Relaxed structures from a DFT study of the aqueous cleavage of the Ge-O bond of Ge(OH)3-OSiH3 (a cluster model of SiGe's oxide) by HF with H3O⁺; 3 further explicit waters, its parts already together

They can include metastable forms and fragments. Learned potentials proposed many of the starting structures.

The reactants' complex (1 F, 1 Ge, 16 H, 8 O and 1 Si atoms, charge +1, singlet), relaxed in B3LYP-D4 in a continuum of water:
27
pbc="F F F"
O -0.543 0.743 -1.785
Ge -1.342 -0.43 -0.757
O -1.605 0.094 0.933
O -0.3 -1.871 -0.631
O -2.905 -0.807 -1.453
Si -3.753 -0.527 -2.85
F 1.998 1.051 -1.156
O 2.219 -1.14 -0.234
O 0.435 0.959 2.333
O 2.281 -0.935 2.426
O 1.481 2.659 0.822
H 0.418 0.886 -1.563
H -2.356 0.705 1.035
H -0.633 -2.542 -0.01
H -4.103 0.91 -2.952
H -2.948 -0.925 -4.029
H -4.983 -1.346 -2.771
H 0.888 1.7 1.731
H 2.164 -0.129 -0.644
H 1.308 -1.531 -0.384
H 2.323 -1.074 0.759
H 1.105 0.214 2.43
H -0.354 0.601 1.814
H 3.114 -0.65 2.839
H 2.038 -1.764 2.872
H 1.758 2.11 0.038
H 2.294 3.041 1.186

The products' complex (1 F, 1 Ge, 16 H, 8 O and 1 Si atoms, charge +1, singlet), relaxed in B3LYP-D4 in a continuum of water:
27
pbc="F F F"
O 1.119 -0.083 1.29
Ge 1.477 1.413 0.406
O 0.983 1.378 -1.283
O 0.76 2.872 1.068
O -1.535 -0.019 1.537
Si -2.45 0.827 2.637
F 3.231 1.495 0.478
O 1.332 -2.103 -0.419
O -1.026 -2.377 -1.244
O 2.352 -0.724 -2.41
O -1.617 0.28 -1.132
H 0.142 -0.115 1.506
H 1.468 0.673 -1.783
H 0.801 2.914 2.038
H -3.879 0.439 2.534
H -1.918 0.467 3.97
H -2.328 2.289 2.416
H -0.783 0.761 -1.335
H 0.341 -2.265 -0.732
H 1.287 -1.406 0.308
H 1.792 -1.648 -1.195
H -1.602 -2.848 -0.621
H -1.355 -1.442 -1.26
H -1.685 0.126 0.564
H 2.1 -1.032 -3.296
H 3.317 -0.611 -2.437
H -2.326 0.741 -1.606

An intermediate (1 F, 1 Ge, 16 H, 8 O and 1 Si atoms, charge +1, singlet), relaxed in B3LYP-D4 in a continuum of water:
27
pbc="F F F"
O -1.45 -0.739 0.325
Ge -0.157 -0.626 1.583
O -0.319 0.549 2.914
O 0.637 0.874 0.555
O 1.363 -1.494 1.273
Si 1.853 -3.032 1.636
F -0.887 -2.014 2.55
O 1.667 0.033 -1.799
O -1.007 2.888 0.015
O -1.834 2.017 -2.469
O -0.924 -0.323 -2.151
H -2.064 -1.468 0.515
H -0.745 0.129 3.679
H 0.023 1.643 0.359
H 0.944 -4.041 1.039
H 3.205 -3.183 1.048
H 1.929 -3.244 3.101
H 1.07 0.603 -0.298
H 0.077 -0.245 -2.152
H 2.239 -0.75 -1.744
H 2.133 0.665 -2.372
H -0.582 3.759 0.074
H -1.746 2.923 0.645
H -1.405 2.519 -3.18
H -1.558 2.454 -1.626
H -1.295 0.632 -2.342
H -1.169 -0.529 -1.178

An intermediate (1 F, 1 Ge, 16 H, 8 O and 1 Si atoms, charge +1, singlet), relaxed in B3LYP-D4 in a continuum of water:
27
pbc="F F F"
O -1.045 1.617 -0.204
Ge -0.4 1.011 1.393
O -0.457 -0.784 1.719
O 0.181 2.154 2.65
O 1.313 0.86 0.68
Si 2.714 1.6 1.139
F -2.143 1.135 2.079
O -0.111 -2.412 -0.191
O -2.2 -1.95 -1.758
O 1.471 -0.771 -1.405
O -0.749 0.207 -2.289
H -1.986 1.843 -0.107
H -1.289 -1.005 2.172
H -0.553 2.439 3.217
H 3.111 1.232 2.521
H 3.762 1.12 0.202
H 2.626 3.077 1.035
H -0.896 0.814 -1.456
H -0.943 -2.35 -0.752
H -0.261 -1.779 0.621
H 0.609 -1.944 -0.73
H -3.045 -1.787 -1.306
H -2.398 -2.579 -2.472
H 1.533 -0.137 -0.632
H 2.353 -0.862 -1.799
H 0.179 -0.177 -2.143
H -1.376 -0.572 -2.184

An intermediate (1 F, 1 Ge, 16 H, 8 O and 1 Si atoms, charge +1, singlet), relaxed in B3LYP-D4 in a continuum of water:
27
pbc="F F F"
O -0.881 1.228 0.69
Ge -0.731 0.448 -0.929
O -0.096 -1.231 -0.977
O -0.981 1.392 -2.415
O 1.162 1.08 -1.051
Si 1.91 1.939 -2.307
F -2.486 -0.125 -0.825
O -3.061 -1.734 1.313
O 1.001 -1.788 1.469
O -1.081 -0.647 2.49
O 2.521 0.427 0.958
H -0.136 1.822 0.88
H -0.829 -1.863 -1.071
H -1.892 1.317 -2.742
H 3.331 2.022 -1.9
H 1.319 3.287 -2.409
H 1.77 1.185 -3.567
H -3.019 -1.192 0.495
H -1.908 -1.142 2.11
H -3.928 -1.547 1.708
H 1.759 0.805 -0.229
H 1.29 -2.695 1.656
H 0.671 -1.772 0.536
H -0.265 -1.195 2.221
H -1.012 0.177 1.901
H 3.445 0.229 0.739
H 2.124 -0.428 1.255
